Relaxed structures from a DFT study of Te on As's site at the As core of the 90° Shockley partial in GaAs (F-43m)

They can include metastable forms and reference structures, such as a clean host or a free molecule. Learned potentials proposed many of the starting structures, and made any amorphous part.

The defect in the dipole's cell (As287Ga288Te, charge -2, net moment 1 μB), relaxed in r2SCAN:
576
Lattice="19.6274 -19.6999 0.0151 21.968 19.6999 -0.0305 0 0 16.0337" pbc="T T T"
Ga 22.719 -15.994 0.01
As 22.622 -13.536 0.01
Ga 17.995 -12.713 0.01
Ga 24.904 -12.672 0.005
As 10.974 -10.266 0.013
As 17.967 -10.252 0.01
As 24.879 -10.23 0.008
Ga 20.287 -9.434 0.012
As 20.321 -6.977 0.017
As 27.205 -6.982 0.015
Ga 22.638 -6.15 0.019
Ga 29.517 -6.21 0.035
Ga 8.596 -6.118 0.014
Ga 15.699 -6.145 0.006
As 8.504 -3.66 0.016
As 15.826 -3.688 0.004
As 22.751 -3.694 0.027
Ga 3.816 -2.865 0.009
Ga 18.186 -2.873 0.015
Ga 25.07 -2.865 0.038
As 18.521 -0.428 0.017
As 25.335 -0.412 0.034
Ga 1.126 0.417 0.019
Ga 20.843 0.419 0.015
As 35.444 2.816 -0.013
As 21.134 2.868 0.015
As 28.126 2.858 0.02
As 14.353 3.001 -0.001
Ga 30.567 3.574 0.037
Ga 16.637 3.748 0.01
Ga 23.467 3.703 0.023
As 30.588 6.077 0.006
As 16.709 6.182 0.008
As 23.58 6.161 0.009
Ga 32.926 6.937 -0.017
Ga 19.002 6.991 0.003
Ga 25.911 6.976 0.013
As 12.132 9.422 -0.011
As 19.025 9.436 -0.003
As 25.946 9.438 -0.001
Ga 14.437 10.198 0.008
Ga 21.321 10.265 -0.008
Ga 28.274 10.256 0.002
As 14.419 12.628 0.026
As 21.285 12.718 -0.02
As 28.248 12.722 -0.013
Ga 23.586 13.545 -0.018
As 29.576 -3.765 0.06
Ga 31.892 -3.031 0.134
As 3.465 -0.413 0.077
Ga 7.91 0.401 0.059
Ga 27.642 0.436 0.082
Ga 13.876 0.62 0.281
As 32.408 -0.636 0.537
Ga 11.635 0.613 1.312
As 34.688 -0.62 1.7
Ga 12.176 -6.054 1.944
As 12.237 -3.57 1.855
As 10.963 2.935 1.902
As 16.983 -16.819 2.001
Ga 19.283 -15.985 2.012
As 19.169 -13.532 2.011
As 26.044 -13.5 1.994
Ga 14.463 -12.751 2.009
Ga 21.474 -12.711 2.013
As 14.463 -10.267 2.007
As 21.441 -10.256 2.014
As 28.306 -10.25 1.998
Ga 30.616 -9.499 2.011
Ga 9.815 -9.396 2.022
Ga 16.796 -9.437 2.017
Ga 23.743 -9.424 2.017
As 30.61 -7.077 2.028
As 16.836 -6.968 2.025
As 23.773 -6.973 2.02
As 9.828 -6.902 2.013
Ga 19.173 -6.155 2.024
Ga 26.081 -6.157 2.019
As 5.03 -3.669 2.021
As 19.296 -3.696 2.036
As 26.177 -3.704 2.031
Ga 35.12 -3.028 1.963
Ga 21.633 -2.86 2.034
Ga 14.679 -2.812 1.987
As 21.913 -0.409 2.045
As 28.756 -0.443 2.036
Ga 17.488 0.405 2.046
Ga 24.25 0.433 2.048
Ga 39.318 0.431 1.973
As 4.237 2.874 2
As 17.71 2.862 2.014
As 24.616 2.877 2.027
Ga 34.145 3.564 1.981
Ga 20.013 3.695 2.021
Ga 26.994 3.685 2.047
Ga 6.489 3.759 1.964
Ga 13.206 3.823 1.976
As 34.095 6.069 1.982
As 13.267 6.241 2.006
As 20.126 6.151 2.009
As 27.077 6.152 2.02
Ga 29.435 6.93 2.024
Ga 8.702 7.02 1.952
Ga 15.574 6.981 2.011
Ga 22.435 6.986 2.012
As 15.584 9.414 2.014
As 22.473 9.444 2
As 29.462 9.423 2.004
Ga 17.873 10.238 2.002
Ga 24.787 10.273 2.001
As 17.84 12.682 1.991
As 24.764 12.734 1.99
Ga 20.123 13.521 1.986
Ga 27.082 13.569 1.994
As 20.022 15.972 1.971
Ga 22.297 16.815 1.974
As 21.996 19.273 1.986
Ga 32.91 -6.327 2.068
As 32.89 -3.915 2.141
Ga 28.488 -2.9 2.051
Ga 7.349 -2.79 2.063
As 15.198 -0.402 2.068
Ga 4.658 0.426 2.066
As 31.702 2.769 2.081
As 7.04 -0.335 2.205
Ga 31.085 0.372 2.304
As 11.748 -0.362 3.639
Ga 35.715 0.396 3.82
Ga 11.189 -2.751 3.916
As 38.108 -0.431 3.894
Ga 9.853 3.808 3.931
As 9.844 6.239 3.949
As 20.441 -16.822 4.015
Ga 22.73 -15.991 4.022
As 15.671 -13.549 4.008
As 22.619 -13.539 4.017
Ga 17.993 -12.722 4.013
Ga 24.91 -12.712 4.013
As 10.978 -10.267 4.02
As 17.969 -10.261 4.016
As 24.869 -10.265 4.017
Ga 27.165 -9.458 4.008
Ga 13.3 -9.394 4.003
Ga 20.288 -9.44 4.018
As 20.328 -6.983 4.021
As 27.167 -7.025 4.022
As 13.32 -6.903 3.984
Ga 29.47 -6.277 4.024
Ga 15.675 -6.113 4.027
Ga 22.643 -6.148 4.024
Ga 8.674 -6.004 4.024
As 29.487 -3.864 4.04
As 36.245 -3.768 3.996
As 22.764 -3.695 4.028
As 15.768 -3.647 4.041
As 8.701 -3.495 4.03
Ga 3.793 -2.877 4.015
Ga 18.15 -2.855 4.036
Ga 25.082 -2.86 4.037
As 3.459 -0.42 4.02
As 25.367 -0.413 4.038
Ga 1.145 0.423 3.999
As 35.41 2.843 3.968
As 14.278 2.869 3.965
As 21.14 2.871 4.026
As 7.57 3.002 3.994
Ga 16.576 3.675 4.011
Ga 23.474 3.708 4.029
Ga 37.743 3.689 3.965
As 16.682 6.128 4.011
As 23.589 6.17 4.015
Ga 32.933 6.935 3.996
Ga 12.136 7.021 4.01
Ga 18.98 6.958 4.012
Ga 25.92 6.998 4.017
As 12.131 9.445 4.015
As 19.014 9.409 4.002
As 25.967 9.466 4.003
Ga 14.445 10.191 4.026
Ga 21.311 10.249 4.004
Ga 28.302 10.299 4
As 14.431 12.613 4.047
As 21.279 12.703 3.992
As 28.308 12.785 3.992
Ga 16.693 13.485 3.996
Ga 23.577 13.533 3.991
As 23.467 15.986 3.981
Ga 18.859 16.817 3.96
Ga 31.747 -3.041 4.123
As 18.484 -0.41 4.102
Ga 14.045 0.395 4.056
Ga 20.821 0.421 4.068
Ga 27.716 0.36 4.086
As 28.143 2.819 4.053
Ga 30.566 3.586 4.097
As 30.593 6.083 4.051
Ga 8.074 0.614 4.293
As 31.338 -0.67 4.492
Ga 10.309 0.604 5.334
As 34.862 -0.478 5.881
Ga 39.254 0.413 5.924
As 10.936 2.928 5.912
As 16.955 -16.829 6.006
Ga 19.265 -16 6.016
As 19.158 -13.542 6.021
As 26.043 -13.497 6.031
Ga 14.498 -12.713 6.013
Ga 21.466 -12.72 6.023
As 21.433 -10.263 6.025
As 28.31 -10.25 6.01
As 14.48 -10.242 6.004
Ga 30.612 -9.467 6.033
Ga 9.815 -9.398 6.024
Ga 16.811 -9.429 6.018
Ga 23.735 -9.431 6.019
As 16.851 -6.968 6.016
As 23.764 -6.982 6.028
As 30.606 -7.041 6.039
As 9.827 -6.905 6.026
Ga 19.185 -6.155 6.024
Ga 26.07 -6.169 6.028
Ga 12.172 -6.056 6.009
As 5.006 -3.7 6.011
As 19.311 -3.7 6.025
As 26.158 -3.726 6.04
As 12.224 -3.568 6.009
Ga 21.648 -2.864 6.032
Ga 28.449 -2.901 6.021
Ga 35.091 -2.94 5.984
Ga 7.31 -2.811 6.014
As 28.947 -0.525 5.976
As 21.962 -0.417 6.044
Ga 24.284 0.429 6.043
As 4.233 2.881 6.015
As 17.686 2.86 6.025
As 24.615 2.879 6.031
Ga 13.227 3.716 5.979
Ga 20.004 3.685 6.024
Ga 26.981 3.695 6.029
Ga 34.214 3.664 6.011
Ga 6.496 3.763 6.023
As 20.119 6.145 6.019
As 34.148 6.137 5.996
As 13.255 6.164 5.998
As 27.072 6.161 6.02
Ga 15.558 6.947 6.014
Ga 8.708 7.013 5.97
Ga 22.431 6.977 6.017
Ga 29.418 6.968 6.027
As 15.584 9.382 6.021
As 22.469 9.435 6.008
As 29.455 9.448 6.01
Ga 17.872 10.222 6.004
Ga 24.783 10.262 6.006
As 17.845 12.667 5.991
As 24.754 12.719 5.996
Ga 20.121 13.53 5.99
Ga 27.07 13.545 5.991
As 20.016 15.987 5.972
Ga 22.295 16.827 5.98
As 21.987 19.287 5.962
Ga 32.91 -6.288 6.057
As 32.88 -3.866 6.092
Ga 14.633 -2.784 6.068
As 6.758 -0.401 6.097
Ga 4.481 0.418 6.056
Ga 17.301 0.416 6.097
As 31.894 2.786 6.093
As 14.911 -0.333 6.212
Ga 32.589 0.385 6.255
As 10.2 -0.386 7.641
Ga 10.814 -2.775 7.916
Ga 27.774 0.386 7.949
Ga 35.936 0.369 7.879
Ga 9.868 3.778 7.932
As 20.428 -16.825 8.024
Ga 22.718 -15.994 8.028
As 15.675 -13.539 8.021
As 22.622 -13.536 8.027
Ga 17.994 -12.715 8.028
Ga 24.903 -12.672 8.022
As 10.977 -10.261 8.03
As 17.967 -10.253 8.028
As 24.878 -10.229 8.025
Ga 13.309 -9.423 8.013
Ga 20.287 -9.435 8.03
Ga 27.182 -9.424 8.014
As 20.323 -6.977 8.035
As 27.205 -6.981 8.028
As 13.352 -6.948 7.992
Ga 29.51 -6.186 8.043
Ga 8.596 -6.118 8.032
Ga 15.7 -6.143 8.024
Ga 22.64 -6.149 8.035
As 36.242 -3.792 7.973
As 8.504 -3.66 8.034
As 15.827 -3.687 8.022
As 22.757 -3.694 8.042
As 29.557 -3.741 8.036
Ga 3.816 -2.864 8.026
Ga 18.188 -2.872 8.034
Ga 25.076 -2.856 8.036
As 18.523 -0.427 8.037
As 25.4 -0.414 8.031
As 38.245 -0.438 7.967
Ga 1.119 0.416 8.032
Ga 20.846 0.417 8.034
As 28.151 2.84 8.014
As 35.438 2.812 7.994
As 7.626 2.883 8.003
As 21.135 2.868 8.031
As 14.353 3 8.017
Ga 30.564 3.599 8.05
Ga 16.636 3.749 8.028
Ga 23.471 3.701 8.032
Ga 37.742 3.699 7.994
As 30.592 6.094 8.016
As 9.838 6.211 7.969
As 16.709 6.182 8.026
As 23.58 6.16 8.025
Ga 32.93 6.944 8.002
Ga 12.135 6.99 7.999
Ga 19.001 6.992 8.021
Ga 25.911 6.979 8.024
As 12.131 9.42 8.01
As 19.024 9.437 8.015
As 25.946 9.44 8.015
Ga 14.44 10.184 8.02
Ga 21.321 10.267 8.009
Ga 28.274 10.258 8.019
As 14.425 12.608 8.031
As 21.285 12.72 7.998
As 28.248 12.724 8.005
Ga 16.695 13.469 7.988
Ga 23.585 13.546 7.999
As 23.481 16 7.987
Ga 18.86 16.799 7.979
Ga 31.874 -3.025 8.143
As 3.46 -0.413 8.092
Ga 7.911 0.401 8.077
Ga 13.876 0.62 8.299
As 32.392 -0.628 8.501
Ga 11.635 0.613 9.33
As 34.693 -0.612 9.729
As 12.238 -3.57 9.873
As 10.963 2.935 9.92
As 16.976 -16.823 10.019
Ga 19.276 -15.988 10.029
As 19.167 -13.533 10.029
As 26.044 -13.5 10.011
Ga 14.46 -12.756 10.027
Ga 21.473 -12.712 10.03
As 14.463 -10.269 10.024
As 21.441 -10.256 10.031
As 28.303 -10.248 10.015
Ga 30.61 -9.49 10.027
Ga 9.816 -9.397 10.04
Ga 16.796 -9.438 10.034
Ga 23.744 -9.422 10.033
As 30.605 -7.067 10.035
As 16.838 -6.969 10.043
As 23.777 -6.972 10.036
As 9.828 -6.902 10.03
Ga 19.175 -6.155 10.041
Ga 26.085 -6.154 10.033
Ga 12.176 -6.054 9.961
As 5.029 -3.669 10.039
As 26.184 -3.701 10.035
Ga 35.098 -3.025 9.981
Ga 21.64 -2.859 10.046
Ga 28.497 -2.899 10.048
Ga 14.679 -2.812 10.005
As 28.77 -0.447 10.008
Ga 24.283 0.427 10.034
Ga 39.3 0.424 9.984
As 4.236 2.875 10.017
As 17.71 2.863 10.031
As 24.623 2.875 10.035
Ga 34.133 3.549 9.996
Ga 20.014 3.696 10.036
Ga 26.999 3.681 10.026
Ga 6.489 3.759 9.981
Ga 13.206 3.823 9.994
As 27.08 6.15 10.026
As 34.095 6.06 9.997
As 13.267 6.241 10.024
As 20.126 6.152 10.026
Ga 29.438 6.932 10.038
Ga 8.7 7.021 9.97
Ga 15.574 6.982 10.03
Ga 22.435 6.987 10.026
As 15.584 9.414 10.033
As 22.473 9.445 10.017
As 29.462 9.425 10.02
Ga 17.871 10.243 10.018
Ga 24.787 10.273 10.017
As 17.836 12.688 10.007
As 24.763 12.734 10.007
Ga 20.119 13.524 10.002
Ga 27.081 13.569 10.012
As 20.016 15.974 9.985
Ga 22.291 16.816 9.988
As 21.984 19.273 9.995
Ga 32.913 -6.344 10.064
As 32.883 -3.949 10.128
As 19.301 -3.695 10.052
Ga 7.348 -2.79 10.08
As 15.198 -0.402 10.086
As 21.933 -0.41 10.056
Ga 4.654 0.426 10.082
Ga 17.487 0.406 10.063
As 31.689 2.768 10.074
As 7.037 -0.335 10.222
Ga 31.063 0.367 10.274
As 11.748 -0.362 11.656
Ga 35.71 0.363 11.846
Ga 11.188 -2.752 11.933
As 38.122 -0.429 11.926
Ga 9.853 3.809 11.948
As 20.439 -16.822 12.031
Ga 22.729 -15.989 12.038
As 15.667 -13.557 12.026
As 22.621 -13.536 12.034
Ga 17.988 -12.726 12.031
Ga 24.912 -12.706 12.03
As 10.979 -10.273 12.037
As 17.968 -10.264 12.032
As 24.876 -10.257 12.034
Ga 13.299 -9.396 12.02
Ga 20.288 -9.44 12.035
Ga 27.173 -9.442 12.025
As 20.331 -6.982 12.038
As 27.186 -7.004 12.038
As 13.32 -6.905 12.001
Ga 29.493 -6.241 12.038
Ga 15.676 -6.114 12.044
Ga 22.647 -6.147 12.039
Ga 8.673 -6.005 12.041
As 29.534 -3.812 12.045
As 36.239 -3.757 12.013
As 22.772 -3.692 12.044
As 8.7 -3.496 12.047
Ga 3.789 -2.876 12.031
Ga 25.095 -2.864 12.04
As 3.454 -0.42 12.034
Ga 1.137 0.422 12.011
Ga 27.688 0.438 11.985
As 35.395 2.82 11.985
As 14.279 2.869 11.982
As 21.142 2.87 12.039
As 7.57 3.003 12.01
Ga 16.576 3.678 12.028
Ga 23.476 3.707 12.034
Ga 37.724 3.677 11.984
As 16.681 6.131 12.03
As 9.845 6.24 11.965
As 23.59 6.169 12.029
Ga 32.936 6.927 12.013
Ga 12.136 7.025 12.025
Ga 18.98 6.96 12.028
Ga 25.923 6.992 12.027
As 19.012 9.412 12.018
As 12.131 9.45 12.029
As 25.968 9.462 12.019
Ga 14.444 10.199 12.045
Ga 21.309 10.25 12.02
Ga 28.302 10.296 12.018
As 21.276 12.705 12.007
As 28.308 12.783 12.009
Ga 16.688 13.497 12.013
Ga 23.575 13.533 12.007
As 23.463 15.987 11.996
Ga 18.857 16.823 11.977
As 15.77 -3.647 12.057
Ga 31.803 -2.986 12.108
Ga 18.152 -2.854 12.051
As 32.277 -0.647 12.05
As 18.489 -0.41 12.116
As 25.374 -0.411 12.054
Ga 14.045 0.395 12.073
Ga 20.828 0.42 12.075
As 28.14 2.861 12.059
Ga 30.581 3.584 12.103
As 30.593 6.082 12.066
As 14.427 12.621 12.061
Ga 8.073 0.614 12.309
Ga 10.308 0.605 13.35
Ga 39.268 0.411 13.944
As 10.937 2.928 13.929
As 16.953 -16.831 14.023
Ga 19.262 -16 14.032
As 19.159 -13.542 14.037
As 26.045 -13.495 14.047
Ga 14.491 -12.722 14.029
Ga 21.466 -12.72 14.039
As 21.434 -10.263 14.041
As 14.477 -10.248 14.02
As 28.313 -10.245 14.026
Ga 30.615 -9.461 14.046
Ga 9.815 -9.401 14.04
Ga 16.808 -9.432 14.034
Ga 23.737 -9.431 14.036
As 16.85 -6.97 14.032
As 23.765 -6.981 14.046
As 9.826 -6.907 14.042
Ga 19.185 -6.156 14.04
Ga 26.072 -6.175 14.046
Ga 12.171 -6.057 14.025
As 5.005 -3.7 14.026
As 19.312 -3.701 14.04
As 12.224 -3.569 14.026
Ga 21.65 -2.865 14.047
Ga 35.104 -2.916 14.012
Ga 7.309 -2.811 14.029
As 34.897 -0.46 13.964
As 4.233 2.881 14.03
As 17.687 2.86 14.041
As 24.606 2.886 14.048
Ga 34.201 3.635 14.027
Ga 13.227 3.718 13.995
Ga 20.006 3.685 14.039
Ga 6.496 3.764 14.039
As 20.12 6.145 14.034
As 34.141 6.117 14.016
As 13.255 6.166 14.013
As 27.071 6.162 14.039
Ga 8.709 7.016 13.986
Ga 15.556 6.954 14.033
Ga 22.432 6.976 14.032
Ga 29.422 6.96 14.047
As 15.58 9.391 14.041
As 22.469 9.434 14.023
As 29.455 9.442 14.028
Ga 17.87 10.224 14.02
Ga 24.784 10.259 14.022
As 17.842 12.668 14.005
As 24.754 12.717 14.011
Ga 20.119 13.53 14.008
Ga 27.069 13.545 14.008
As 20.016 15.985 13.987
Ga 22.294 16.826 13.997
As 21.997 19.287 13.985
As 30.614 -7.032 14.054
Ga 32.914 -6.269 14.076
As 32.888 -3.846 14.104
As 26.145 -3.726 14.063
Ga 28.465 -3.027 14.067
Ga 14.633 -2.784 14.083
Te 29.041 -0.453 14.086
As 6.756 -0.4 14.112
As 21.96 -0.417 14.056
Ga 4.478 0.418 14.07
Ga 17.303 0.416 14.111
Ga 24.277 0.442 14.052
As 31.872 2.753 14.107
Ga 26.966 3.698 14.052
As 14.912 -0.333 14.228
Ga 32.523 0.327 14.234
As 10.199 -0.386 15.657
Ga 10.813 -2.775 15.932
Ga 35.984 0.384 15.926
Ga 9.869 3.778 15.948
As 20.43 -16.825 16.04
As 15.676 -13.535 16.038
Ga 13.307 -9.426 16.028
Ga 27.183 -9.427 16.031
As 13.35 -6.95 16.008
As 36.251 -3.799 15.991
As 38.276 -0.44 15.999
As 7.627 2.883 16.019
Ga 37.746 3.705 16.009
As 9.839 6.213 15.984
Ga 12.136 6.991 16.014
Ga 16.698 13.465 16.007
As 23.482 15.999 16.003
Ga 18.867 16.795 16
